Relaxed structures from a DFT study of these cases:
- a 2-atom Au cluster on Ru(0001), with a full layer of H in fcc hollows
- a single Au adatom on Ru(0001), with a full layer of H in fcc hollows
- a 3-atom Au cluster on Ru(0001), with a full layer of H in fcc hollows
- a 4-atom Au cluster on Ru(0001), with a full layer of H in fcc hollows
- a 5-atom Au cluster on Ru(0001), with a full layer of H in fcc hollows
- a 6-atom Au cluster on Ru(0001), with a full layer of H in fcc hollows

They can include metastable forms and reference structures, such as a clean host or a free molecule. Learned potentials proposed many of the starting structures, and made any amorphous part.

A slab (Au3H16Ru64), relaxed in r2SCAN+rVV10 with the first 32 atoms held:
83
Lattice="10.788 0 0 -5.394 9.3427 0 0 0 25.9" pbc="T T F"
Ru -0.002 1.559 2
Ru 2.695 1.559 2
Ru 5.392 1.559 2
Ru 8.089 1.559 2
Ru -1.35 3.894 2
Ru 1.347 3.894 2
Ru 4.044 3.894 2
Ru 6.741 3.894 2
Ru -2.699 6.23 2
Ru -0.002 6.23 2
Ru 2.695 6.23 2
Ru 5.392 6.23 2
Ru -4.047 8.566 2
Ru -1.35 8.566 2
Ru 1.347 8.566 2
Ru 4.044 8.566 2
Ru 1.347 0.78 4.126
Ru 4.044 0.78 4.126
Ru 6.741 0.78 4.126
Ru 9.438 0.78 4.126
Ru -0.002 3.116 4.126
Ru 2.695 3.116 4.126
Ru 5.392 3.116 4.126
Ru 8.089 3.116 4.126
Ru -1.35 5.452 4.126
Ru 1.347 5.452 4.126
Ru 4.044 5.452 4.126
Ru 6.741 5.452 4.126
Ru -2.699 7.787 4.126
Ru -0.002 7.787 4.126
Ru 2.695 7.787 4.126
Ru 5.392 7.787 4.126
Ru 0.003 1.557 6.227
Ru 5.391 1.558 6.217
Ru 8.082 1.563 6.225
Ru -1.353 3.899 6.244
Ru 1.349 3.893 6.216
Ru 4.047 3.893 6.233
Ru 6.74 3.896 6.217
Ru -2.698 6.23 6.234
Ru -0.002 6.231 6.232
Ru 2.698 6.229 6.216
Ru -4.049 8.567 6.239
Ru -1.349 8.565 6.234
Ru 1.341 8.566 6.244
Ru 4.048 8.563 6.227
Ru 2.686 1.558 6.251
Ru 5.388 6.239 6.251
Ru 4.056 0.778 8.335
Ru 9.435 0.782 8.271
Ru 0.02 3.118 8.334
Ru 2.689 3.126 8.346
Ru 5.386 3.12 8.331
Ru 8.075 3.123 8.35
Ru 1.353 5.448 8.335
Ru 6.749 5.441 8.335
Ru -1.349 5.462 8.349
Ru 4.032 5.452 8.346
Ru -2.673 7.772 8.336
Ru -0.01 7.781 8.349
Ru 2.704 7.767 8.334
Ru 1.334 0.781 8.387
Ru 6.727 0.789 8.35
Ru 5.386 7.799 8.388
H 2.76 0.05 9.353
H 1.366 2.348 9.397
H 4.037 2.341 9.37
H -1.3 2.492 9.35
H -2.691 4.675 9.381
H 0.002 4.669 9.368
H 2.693 4.674 9.388
H 5.386 4.677 9.37
H 6.731 6.928 9.353
H -1.342 7.004 9.401
H 1.352 7.008 9.368
H 4.045 6.987 9.397
H 2.586 9.224 9.351
H 0.001 9.337 9.381
H 6.69 2.366 9.542
H -4.542 8.85 9.737
Au 10.441 0.2 10.739
Au 7.947 1.641 10.734
Au 9.185 0.929 12.891

A slab (Au3H16Ru64), relaxed in RPBE with the first 32 atoms held:
83
Lattice="10.788 0 0 -5.394 9.3427 0 0 0 25.9" pbc="T T F"
Ru -0.002 1.559 2
Ru 2.695 1.559 2
Ru 5.392 1.559 2
Ru 8.089 1.559 2
Ru -1.35 3.894 2
Ru 1.347 3.894 2
Ru 4.044 3.894 2
Ru 6.741 3.894 2
Ru -2.699 6.23 2
Ru -0.002 6.23 2
Ru 2.695 6.23 2
Ru 5.392 6.23 2
Ru -4.047 8.566 2
Ru -1.35 8.566 2
Ru 1.347 8.566 2
Ru 4.044 8.566 2
Ru 1.347 0.78 4.126
Ru 4.044 0.78 4.126
Ru 6.741 0.78 4.126
Ru 9.438 0.78 4.126
Ru -0.002 3.116 4.126
Ru 2.695 3.116 4.126
Ru 5.392 3.116 4.126
Ru 8.089 3.116 4.126
Ru -1.35 5.452 4.126
Ru 1.347 5.452 4.126
Ru 4.044 5.452 4.126
Ru 6.741 5.452 4.126
Ru -2.699 7.787 4.126
Ru -0.002 7.787 4.126
Ru 2.695 7.787 4.126
Ru 5.392 7.787 4.126
Ru -0.002 1.557 6.304
Ru 2.694 1.554 6.266
Ru 5.392 1.559 6.293
Ru 8.091 1.554 6.265
Ru -1.351 3.894 6.282
Ru 1.348 3.894 6.282
Ru 4.048 3.898 6.266
Ru 6.737 3.898 6.266
Ru -2.7 6.231 6.305
Ru -0.002 6.231 6.282
Ru 2.697 6.231 6.305
Ru 5.392 6.224 6.285
Ru -4.042 8.569 6.285
Ru -1.355 8.567 6.266
Ru 1.352 8.567 6.266
Ru 4.039 8.569 6.285
Ru 4.044 0.78 8.429
Ru 6.741 0.78 8.428
Ru -0.002 3.142 8.436
Ru 2.696 3.115 8.413
Ru 5.392 3.116 8.429
Ru 8.089 3.115 8.413
Ru -1.327 5.438 8.436
Ru 1.324 5.438 8.436
Ru -0.001 7.788 8.413
Ru 5.393 7.787 8.364
Ru 1.36 0.781 8.47
Ru 9.425 0.781 8.47
Ru 4.05 5.439 8.469
Ru 6.735 5.439 8.47
Ru -2.691 7.798 8.47
Ru 2.688 7.798 8.47
H 5.392 0.006 9.479
H 4.048 2.335 9.479
H 6.737 2.335 9.479
H 1.392 2.357 9.473
H 9.392 2.357 9.474
H 2.701 4.623 9.473
H 8.084 4.622 9.473
H -0.001 4.673 9.521
H -1.309 7.039 9.473
H 1.307 7.038 9.474
H -0.002 0.713 9.618
H -3.423 6.649 9.618
H 3.427 6.652 9.618
H 2.743 0.027 9.658
H 8.043 0.028 9.657
H 5.393 4.619 9.658
Au 5.393 6.197 10.912
Au -4.019 8.581 10.912
Au 4.016 8.581 10.912

A slab (Au3H16Ru64), relaxed in PBEsol with the first 32 atoms held:
83
Lattice="10.788 0 0 -5.394 9.3427 0 0 0 25.9" pbc="T T F"
Ru -0.002 1.559 2
Ru 2.695 1.559 2
Ru 5.392 1.559 2
Ru 8.089 1.559 2
Ru -1.35 3.894 2
Ru 1.347 3.894 2
Ru 4.044 3.894 2
Ru 6.741 3.894 2
Ru -2.699 6.23 2
Ru -0.002 6.23 2
Ru 2.695 6.23 2
Ru 5.392 6.23 2
Ru -4.047 8.566 2
Ru -1.35 8.566 2
Ru 1.347 8.566 2
Ru 4.044 8.566 2
Ru 1.347 0.78 4.126
Ru 4.044 0.78 4.126
Ru 6.741 0.78 4.126
Ru 9.438 0.78 4.126
Ru -0.002 3.116 4.126
Ru 2.695 3.116 4.126
Ru 5.392 3.116 4.126
Ru 8.089 3.116 4.126
Ru -1.35 5.452 4.126
Ru 1.347 5.452 4.126
Ru 4.044 5.452 4.126
Ru 6.741 5.452 4.126
Ru -2.699 7.787 4.126
Ru -0.002 7.787 4.126
Ru 2.695 7.787 4.126
Ru 5.392 7.787 4.126
Ru -0.001 1.559 6.243
Ru 2.694 1.554 6.213
Ru 5.393 1.558 6.236
Ru 8.091 1.554 6.213
Ru -1.35 3.894 6.227
Ru 1.347 3.894 6.227
Ru 4.048 3.898 6.213
Ru 6.738 3.898 6.213
Ru -2.697 6.229 6.243
Ru -0.001 6.23 6.227
Ru 2.695 6.229 6.243
Ru 5.393 6.222 6.226
Ru -4.04 8.569 6.226
Ru -1.355 8.566 6.213
Ru 1.352 8.567 6.213
Ru 4.037 8.569 6.226
Ru 4.045 0.78 8.323
Ru 6.741 0.78 8.322
Ru -0.001 3.144 8.332
Ru 2.698 3.115 8.311
Ru 5.393 3.115 8.322
Ru 8.088 3.115 8.311
Ru -1.325 5.437 8.332
Ru 1.323 5.437 8.332
Ru -0.001 7.789 8.311
Ru 5.393 7.787 8.258
Ru 1.363 0.782 8.352
Ru 9.423 0.782 8.352
Ru 4.05 5.436 8.352
Ru 6.736 5.437 8.352
Ru -2.688 7.799 8.352
Ru 2.686 7.799 8.352
H 1.399 2.353 9.349
H 9.388 2.354 9.348
H 2.708 4.62 9.349
H 8.079 4.621 9.349
H -1.31 7.043 9.349
H 1.307 7.044 9.348
H 5.393 0.003 9.358
H 4.045 2.337 9.357
H 6.74 2.336 9.358
H -0.001 4.673 9.401
H 2.734 0.024 9.541
H 8.051 0.024 9.541
H 0 0.819 9.492
H 5.392 4.628 9.541
H -3.342 6.602 9.493
H 3.336 6.599 9.492
Au 5.392 6.236 10.66
Au -4.052 8.563 10.66
Au 4.048 8.563 10.66

A slab (Au3H16Ru64), relaxed in RPBE with the first 32 atoms held:
83
Lattice="10.788 0 0 -5.394 9.3427 0 0 0 25.9" pbc="T T F"
Ru -0.002 1.559 2
Ru 2.695 1.559 2
Ru 5.392 1.559 2
Ru 8.089 1.559 2
Ru -1.35 3.894 2
Ru 1.347 3.894 2
Ru 4.044 3.894 2
Ru 6.741 3.894 2
Ru -2.699 6.23 2
Ru -0.002 6.23 2
Ru 2.695 6.23 2
Ru 5.392 6.23 2
Ru -4.047 8.566 2
Ru -1.35 8.566 2
Ru 1.347 8.566 2
Ru 4.044 8.566 2
Ru 1.347 0.78 4.126
Ru 4.044 0.78 4.126
Ru 6.741 0.78 4.126
Ru 9.438 0.78 4.126
Ru -0.002 3.116 4.126
Ru 2.695 3.116 4.126
Ru 5.392 3.116 4.126
Ru 8.089 3.116 4.126
Ru -1.35 5.452 4.126
Ru 1.347 5.452 4.126
Ru 4.044 5.452 4.126
Ru 6.741 5.452 4.126
Ru -2.699 7.787 4.126
Ru -0.002 7.787 4.126
Ru 2.695 7.787 4.126
Ru 5.392 7.787 4.126
Ru -0.002 1.558 6.269
Ru 2.695 1.557 6.308
Ru 5.393 1.558 6.269
Ru 8.089 1.552 6.285
Ru -1.352 3.897 6.259
Ru 1.348 3.895 6.281
Ru 4.042 3.895 6.281
Ru 6.743 3.897 6.259
Ru -2.699 6.232 6.286
Ru 0.002 6.232 6.293
Ru 2.695 6.231 6.282
Ru 5.389 6.232 6.293
Ru -4.051 8.566 6.275
Ru -1.346 8.566 6.275
Ru 1.344 8.566 6.279
Ru 4.046 8.566 6.279
Ru 6.747 0.786 8.43
Ru 9.432 0.786 8.43
Ru -0.009 3.127 8.421
Ru 2.695 3.149 8.433
Ru 5.399 3.127 8.421
Ru 8.089 3.125 8.428
Ru -1.353 5.429 8.429
Ru 1.354 5.448 8.441
Ru 4.037 5.448 8.441
Ru 6.744 5.429 8.429
Ru -2.699 7.78 8.393
Ru 2.695 7.787 8.425
Ru 1.338 0.773 8.46
Ru 4.053 0.773 8.46
Ru -0.003 7.798 8.475
Ru 5.394 7.798 8.475
H 8.089 0.016 9.487
H -1.348 2.337 9.481
H 6.739 2.338 9.481
H 1.293 2.352 9.465
H 4.097 2.352 9.465
H -2.699 4.677 9.502
H -0.004 4.674 9.49
H 2.695 4.68 9.514
H 5.394 4.674 9.49
H -1.31 6.9 9.501
H 6.7 6.9 9.502
H 1.347 7.004 9.487
H 4.043 7.004 9.487
H 2.695 0.744 9.601
H 0.064 9.329 9.655
H 5.326 9.328 9.655
Au -4.143 8.626 10.914
Au -1.256 8.625 10.913
Au -2.7 8.563 13.145

A slab (Au3H16Ru64), relaxed in PBEsol with the first 32 atoms held:
83
Lattice="10.788 0 0 -5.394 9.3427 0 0 0 25.9" pbc="T T F"
Ru -0.002 1.559 2
Ru 2.695 1.559 2
Ru 5.392 1.559 2
Ru 8.089 1.559 2
Ru -1.35 3.894 2
Ru 1.347 3.894 2
Ru 4.044 3.894 2
Ru 6.741 3.894 2
Ru -2.699 6.23 2
Ru -0.002 6.23 2
Ru 2.695 6.23 2
Ru 5.392 6.23 2
Ru -4.047 8.566 2
Ru -1.35 8.566 2
Ru 1.347 8.566 2
Ru 4.044 8.566 2
Ru 1.347 0.78 4.126
Ru 4.044 0.78 4.126
Ru 6.741 0.78 4.126
Ru 9.438 0.78 4.126
Ru -0.002 3.116 4.126
Ru 2.695 3.116 4.126
Ru 5.392 3.116 4.126
Ru 8.089 3.116 4.126
Ru -1.35 5.452 4.126
Ru 1.347 5.452 4.126
Ru 4.044 5.452 4.126
Ru 6.741 5.452 4.126
Ru -2.699 7.787 4.126
Ru -0.002 7.787 4.126
Ru 2.695 7.787 4.126
Ru 5.392 7.787 4.126
Ru -0.002 1.559 6.216
Ru 2.695 1.56 6.246
Ru 5.393 1.559 6.216
Ru 8.089 1.552 6.227
Ru -1.352 3.898 6.207
Ru 1.349 3.896 6.225
Ru 4.042 3.896 6.225
Ru 6.743 3.897 6.207
Ru -2.699 6.23 6.229
Ru 0.002 6.231 6.235
Ru 2.695 6.232 6.227
Ru 5.389 6.231 6.235
Ru -4.051 8.565 6.219
Ru -1.347 8.565 6.219
Ru 1.346 8.566 6.224
Ru 4.044 8.566 6.224
Ru 1.339 0.776 8.345
Ru 4.052 0.776 8.345
Ru 6.749 0.787 8.326
Ru 9.43 0.787 8.326
Ru -0.01 3.129 8.317
Ru 2.695 3.15 8.329
Ru 5.401 3.129 8.317
Ru 8.089 3.126 8.321
Ru -1.353 5.428 8.324
Ru 1.354 5.448 8.334
Ru 4.037 5.448 8.334
Ru 6.744 5.428 8.323
Ru -2.699 7.777 8.29
Ru 2.695 7.787 8.323
Ru 0 7.797 8.356
Ru 5.391 7.797 8.356
H 1.297 2.35 9.339
H 4.094 2.35 9.339
H 8.089 0.016 9.367
H -1.349 2.338 9.357
H 6.74 2.338 9.357
H -2.699 4.675 9.379
H -0.003 4.675 9.367
H 2.695 4.683 9.388
H 5.393 4.675 9.367
H -1.306 6.903 9.388
H 6.697 6.903 9.388
H 1.344 7.006 9.362
H 4.047 7.006 9.362
H 2.695 0.803 9.492
H 0.07 9.336 9.515
H 5.32 9.336 9.515
Au -4.101 8.605 10.676
Au -1.297 8.604 10.676
Au -2.699 8.524 12.859

A slab (Au4H16Ru64), relaxed in r2SCAN+rVV10 with the first 32 atoms held:
84
Lattice="10.788 0 0 -5.394 9.3427 0 0 0 25.9" pbc="T T F"
Ru -0.002 1.559 2
Ru 2.695 1.559 2
Ru 5.392 1.559 2
Ru 8.089 1.559 2
Ru -1.35 3.894 2
Ru 1.347 3.894 2
Ru 4.044 3.894 2
Ru 6.741 3.894 2
Ru -2.699 6.23 2
Ru -0.002 6.23 2
Ru 2.695 6.23 2
Ru 5.392 6.23 2
Ru -4.047 8.566 2
Ru -1.35 8.566 2
Ru 1.347 8.566 2
Ru 4.044 8.566 2
Ru 1.347 0.78 4.126
Ru 4.044 0.78 4.126
Ru 6.741 0.78 4.126
Ru 9.438 0.78 4.126
Ru -0.002 3.116 4.126
Ru 2.695 3.116 4.126
Ru 5.392 3.116 4.126
Ru 8.089 3.116 4.126
Ru -1.35 5.452 4.126
Ru 1.347 5.452 4.126
Ru 4.044 5.452 4.126
Ru 6.741 5.452 4.126
Ru -2.699 7.787 4.126
Ru -0.002 7.787 4.126
Ru 2.695 7.787 4.126
Ru 5.392 7.787 4.126
Ru -0.006 1.561 6.242
Ru 2.698 1.562 6.222
Ru 5.388 1.562 6.222
Ru 8.092 1.562 6.242
Ru -1.351 3.895 6.229
Ru 4.043 3.885 6.202
Ru -2.703 6.23 6.224
Ru 0.001 6.231 6.224
Ru 2.682 6.233 6.243
Ru 5.404 6.234 6.242
Ru -4.046 8.565 6.218
Ru -1.35 8.569 6.233
Ru 1.343 8.564 6.218
Ru 4.043 8.577 6.245
Ru 1.345 3.898 6.252
Ru 6.74 3.898 6.253
Ru 1.353 0.767 8.331
Ru 4.042 0.78 8.345
Ru 6.731 0.767 8.331
Ru -0.031 3.118 8.336
Ru 8.115 3.118 8.337
Ru -1.352 5.447 8.326
Ru 4.042 5.373 8.265
Ru -2.699 7.794 8.338
Ru -0.004 7.794 8.34
Ru 2.614 7.832 8.331
Ru 5.471 7.832 8.332
Ru 9.436 0.805 8.39
Ru 2.708 3.111 8.362
Ru 5.378 3.11 8.363
Ru 1.331 5.457 8.393
Ru 6.753 5.457 8.394
H 4.042 7.002 8.891
H 1.366 2.297 9.343
H 6.72 2.297 9.344
H 2.703 0.004 9.388
H 5.382 0.003 9.389
H 9.437 2.337 9.415
H -2.67 4.712 9.379
H -0.034 4.711 9.38
H -1.351 7.014 9.364
H 0.057 0.177 9.472
H 8.028 0.177 9.473
H 4.042 2.253 9.527
H 2.071 4.353 9.531
H 6.01 4.357 9.531
H -3.954 6.99 9.532
H 1.251 6.991 9.534
Au 4.042 3.893 10.707
Au 4.04 8.594 10.738
Au 2.649 6.232 10.772
Au 5.433 6.232 10.772

A slab (Au4H16Ru64), relaxed in r2SCAN+rVV10 with the first 32 atoms held:
84
Lattice="10.788 0 0 -5.394 9.3427 0 0 0 25.9" pbc="T T F"
Ru -0.002 1.559 2
Ru 2.695 1.559 2
Ru 5.392 1.559 2
Ru 8.089 1.559 2
Ru -1.35 3.894 2
Ru 1.347 3.894 2
Ru 4.044 3.894 2
Ru 6.741 3.894 2
Ru -2.699 6.23 2
Ru -0.002 6.23 2
Ru 2.695 6.23 2
Ru 5.392 6.23 2
Ru -4.047 8.566 2
Ru -1.35 8.566 2
Ru 1.347 8.566 2
Ru 4.044 8.566 2
Ru 1.347 0.78 4.126
Ru 4.044 0.78 4.126
Ru 6.741 0.78 4.126
Ru 9.438 0.78 4.126
Ru -0.002 3.116 4.126
Ru 2.695 3.116 4.126
Ru 5.392 3.116 4.126
Ru 8.089 3.116 4.126
Ru -1.35 5.452 4.126
Ru 1.347 5.452 4.126
Ru 4.044 5.452 4.126
Ru 6.741 5.452 4.126
Ru -2.699 7.787 4.126
Ru -0.002 7.787 4.126
Ru 2.695 7.787 4.126
Ru 5.392 7.787 4.126
Ru 2.695 1.559 6.237
Ru 8.089 1.554 6.227
Ru -1.346 3.897 6.227
Ru 1.344 3.896 6.219
Ru 4.045 3.895 6.219
Ru 6.735 3.898 6.227
Ru -0.002 6.228 6.219
Ru 2.695 6.23 6.238
Ru 5.393 6.228 6.219
Ru -4.048 8.566 6.237
Ru -1.351 8.566 6.237
Ru 1.348 8.567 6.219
Ru 4.042 8.568 6.219
Ru -0.001 1.558 6.258
Ru 5.391 1.558 6.258
Ru -2.699 6.231 6.258
Ru 8.089 3.116 8.246
Ru 1.374 0.765 8.346
Ru 4.016 0.764 8.347
Ru 2.695 3.118 8.326
Ru 1.349 5.454 8.338
Ru 4.04 5.454 8.337
Ru -2.699 7.819 8.348
Ru -0.001 7.787 8.326
Ru 2.695 7.784 8.338
Ru 5.391 7.787 8.327
Ru 6.755 0.765 8.372
Ru 9.422 0.765 8.373
Ru 0.003 3.137 8.373
Ru 5.386 3.138 8.372
Ru -1.33 5.447 8.372
Ru 6.719 5.446 8.373
H 2.695 0.002 9.426
H 1.381 2.369 9.36
H 4.008 2.369 9.359
H 2.694 4.681 9.376
H -1.306 7.024 9.36
H 1.353 7.005 9.376
H 4.037 7.006 9.376
H 6.696 7.024 9.359
H 0.007 9.299 9.359
H 5.382 9.299 9.36
H -0.718 1.972 9.484
H 6.104 1.971 9.482
H -2.7 5.409 9.483
H 0.071 4.715 9.564
H 5.319 4.716 9.563
H 2.695 9.26 9.564
Au 8.088 1.469 10.698
Au -1.273 3.941 10.698
Au 6.661 3.941 10.698
Au 8.089 3.116 12.81

A slab (Au4H16Ru64), relaxed in RPBE with the first 32 atoms held:
84
Lattice="10.788 0 0 -5.394 9.3427 0 0 0 25.9" pbc="T T F"
Ru -0.002 1.559 2
Ru 2.695 1.559 2
Ru 5.392 1.559 2
Ru 8.089 1.559 2
Ru -1.35 3.894 2
Ru 1.347 3.894 2
Ru 4.044 3.894 2
Ru 6.741 3.894 2
Ru -2.699 6.23 2
Ru -0.002 6.23 2
Ru 2.695 6.23 2
Ru 5.392 6.23 2
Ru -4.047 8.566 2
Ru -1.35 8.566 2
Ru 1.347 8.566 2
Ru 4.044 8.566 2
Ru 1.347 0.78 4.126
Ru 4.044 0.78 4.126
Ru 6.741 0.78 4.126
Ru 9.438 0.78 4.126
Ru -0.002 3.116 4.126
Ru 2.695 3.116 4.126
Ru 5.392 3.116 4.126
Ru 8.089 3.116 4.126
Ru -1.35 5.452 4.126
Ru 1.347 5.452 4.126
Ru 4.044 5.452 4.126
Ru 6.741 5.452 4.126
Ru -2.699 7.787 4.126
Ru -0.002 7.787 4.126
Ru 2.695 7.787 4.126
Ru 5.392 7.787 4.126
Ru -0.005 1.559 6.291
Ru 2.698 1.561 6.269
Ru 5.39 1.561 6.269
Ru 8.093 1.56 6.291
Ru -1.35 3.894 6.277
Ru 1.349 3.897 6.304
Ru 4.044 3.892 6.251
Ru 6.739 3.897 6.304
Ru -2.702 6.23 6.271
Ru 0.002 6.231 6.271
Ru 2.689 6.231 6.298
Ru 5.399 6.231 6.298
Ru -4.047 8.563 6.263
Ru -1.35 8.567 6.279
Ru 1.347 8.563 6.263
Ru 4.044 8.574 6.297
Ru 1.351 0.768 8.42
Ru 4.044 0.778 8.432
Ru 6.736 0.768 8.42
Ru -0.024 3.115 8.427
Ru 8.112 3.115 8.427
Ru -1.35 5.447 8.415
Ru 4.044 5.404 8.373
Ru -2.699 7.79 8.43
Ru -0.002 7.79 8.43
Ru 2.644 7.812 8.428
Ru 5.444 7.812 8.428
Ru 9.438 0.799 8.496
Ru 2.707 3.11 8.462
Ru 5.381 3.11 8.462
Ru 1.335 5.457 8.499
Ru 6.753 5.457 8.499
H 4.044 7 9.202
H 2.705 0.001 9.49
H 5.383 0.001 9.49
H -1.35 2.337 9.523
H 1.364 2.296 9.46
H 6.723 2.296 9.46
H -2.67 4.707 9.492
H -0.03 4.707 9.492
H -1.35 7.015 9.473
H 0.061 0.159 9.576
H 8.027 0.16 9.577
H 4.044 2.246 9.629
H -3.958 6.997 9.633
H 1.258 6.997 9.633
H 2.12 4.378 9.653
H 5.967 4.378 9.653
Au 4.044 3.861 10.908
Au 2.62 6.247 11.008
Au 5.467 6.247 11.008
Au 4.043 8.662 10.987

A slab (Au4H16Ru64), relaxed in PBEsol with the first 32 atoms held:
84
Lattice="10.788 0 0 -5.394 9.3427 0 0 0 25.9" pbc="T T F"
Ru -0.002 1.559 2
Ru 2.695 1.559 2
Ru 5.392 1.559 2
Ru 8.089 1.559 2
Ru -1.35 3.894 2
Ru 1.347 3.894 2
Ru 4.044 3.894 2
Ru 6.741 3.894 2
Ru -2.699 6.23 2
Ru -0.002 6.23 2
Ru 2.695 6.23 2
Ru 5.392 6.23 2
Ru -4.047 8.566 2
Ru -1.35 8.566 2
Ru 1.347 8.566 2
Ru 4.044 8.566 2
Ru 1.347 0.78 4.126
Ru 4.044 0.78 4.126
Ru 6.741 0.78 4.126
Ru 9.438 0.78 4.126
Ru -0.002 3.116 4.126
Ru 2.695 3.116 4.126
Ru 5.392 3.116 4.126
Ru 8.089 3.116 4.126
Ru -1.35 5.452 4.126
Ru 1.347 5.452 4.126
Ru 4.044 5.452 4.126
Ru 6.741 5.452 4.126
Ru -2.699 7.787 4.126
Ru -0.002 7.787 4.126
Ru 2.695 7.787 4.126
Ru 5.392 7.787 4.126
Ru -0.005 1.561 6.234
Ru 2.698 1.562 6.216
Ru 5.39 1.562 6.216
Ru 8.093 1.561 6.234
Ru -1.35 3.894 6.222
Ru 1.346 3.896 6.243
Ru 4.044 3.885 6.199
Ru 6.742 3.896 6.243
Ru -2.701 6.23 6.218
Ru 0 6.23 6.218
Ru 2.685 6.233 6.236
Ru 5.403 6.233 6.236
Ru -4.045 8.564 6.212
Ru -1.35 8.568 6.222
Ru 1.344 8.564 6.212
Ru 4.044 8.575 6.238
Ru 1.355 0.769 8.315
Ru 4.044 0.775 8.326
Ru 6.733 0.769 8.315
Ru -0.027 3.116 8.325
Ru 2.705 3.108 8.35
Ru 8.115 3.116 8.325
Ru -1.35 5.446 8.312
Ru 4.044 5.38 8.259
Ru -2.694 7.793 8.323
Ru -0.006 7.793 8.323
Ru 2.617 7.829 8.324
Ru 5.47 7.829 8.324
Ru 9.438 0.805 8.373
Ru 5.383 3.108 8.35
Ru 1.33 5.452 8.374
Ru 6.758 5.452 8.374
H 4.044 7.004 8.936
H 1.364 2.297 9.337
H 6.723 2.297 9.337
H 2.704 0.003 9.37
H 5.383 0.003 9.37
H -1.35 2.337 9.401
H -2.668 4.706 9.368
H -0.032 4.707 9.368
H -1.35 7.011 9.352
H 0.054 0.167 9.465
H 8.034 0.168 9.466
H 4.044 2.252 9.507
H 2.057 4.339 9.542
H 6.03 4.341 9.543
H -3.95 6.994 9.513
H 1.249 6.994 9.513
Au 4.043 3.893 10.665
Au 2.654 6.219 10.722
Au 5.433 6.219 10.722
Au 4.043 8.578 10.698

A slab (Au4H16Ru64), relaxed in RPBE with the first 32 atoms held:
84
Lattice="10.788 0 0 -5.394 9.3427 0 0 0 25.9" pbc="T T F"
Ru -0.002 1.559 2
Ru 2.695 1.559 2
Ru 5.392 1.559 2
Ru 8.089 1.559 2
Ru -1.35 3.894 2
Ru 1.347 3.894 2
Ru 4.044 3.894 2
Ru 6.741 3.894 2
Ru -2.699 6.23 2
Ru -0.002 6.23 2
Ru 2.695 6.23 2
Ru 5.392 6.23 2
Ru -4.047 8.566 2
Ru -1.35 8.566 2
Ru 1.347 8.566 2
Ru 4.044 8.566 2
Ru 1.347 0.78 4.126
Ru 4.044 0.78 4.126
Ru 6.741 0.78 4.126
Ru 9.438 0.78 4.126
Ru -0.002 3.116 4.126
Ru 2.695 3.116 4.126
Ru 5.392 3.116 4.126
Ru 8.089 3.116 4.126
Ru -1.35 5.452 4.126
Ru 1.347 5.452 4.126
Ru 4.044 5.452 4.126
Ru 6.741 5.452 4.126
Ru -2.699 7.787 4.126
Ru -0.002 7.787 4.126
Ru 2.695 7.787 4.126
Ru 5.392 7.787 4.126
Ru -0.003 1.56 6.31
Ru 2.695 1.559 6.284
Ru 5.394 1.56 6.31
Ru 8.089 1.556 6.279
Ru -1.348 3.896 6.279
Ru 1.344 3.895 6.264
Ru 4.046 3.895 6.264
Ru 6.738 3.896 6.279
Ru -2.699 6.229 6.31
Ru -0.003 6.228 6.265
Ru 2.695 6.23 6.284
Ru 5.393 6.227 6.265
Ru -4.047 8.566 6.284
Ru -1.35 8.566 6.284
Ru 1.349 8.568 6.264
Ru 4.042 8.568 6.264
Ru 8.089 3.116 8.346
Ru 1.371 0.766 8.437
Ru 4.019 0.766 8.437
Ru 2.695 3.116 8.412
Ru 1.35 5.453 8.426
Ru 4.041 5.453 8.426
Ru -2.699 7.816 8.437
Ru -0.002 7.787 8.412
Ru 2.695 7.784 8.426
Ru 5.393 7.787 8.412
Ru 6.754 0.767 8.476
Ru 9.424 0.767 8.476
Ru 0.003 3.135 8.476
Ru 5.387 3.134 8.476
Ru -1.332 5.447 8.476
Ru 6.722 5.447 8.476
H 2.696 0.002 9.528
H 1.386 2.366 9.473
H 4.005 2.365 9.473
H 2.695 4.68 9.479
H -1.306 7.028 9.473
H 1.353 7.005 9.479
H 4.037 7.005 9.479
H 6.697 7.028 9.473
H 0.003 9.297 9.473
H 5.387 9.297 9.473
H -0.737 1.983 9.614
H 6.126 1.982 9.614
H -2.699 5.383 9.614
H 0.077 4.718 9.677
H 5.314 4.718 9.677
H 2.695 9.254 9.677
Au 8.089 1.432 10.892
Au -1.241 3.958 10.892
Au 6.632 3.957 10.892
Au 8.089 3.116 13.059
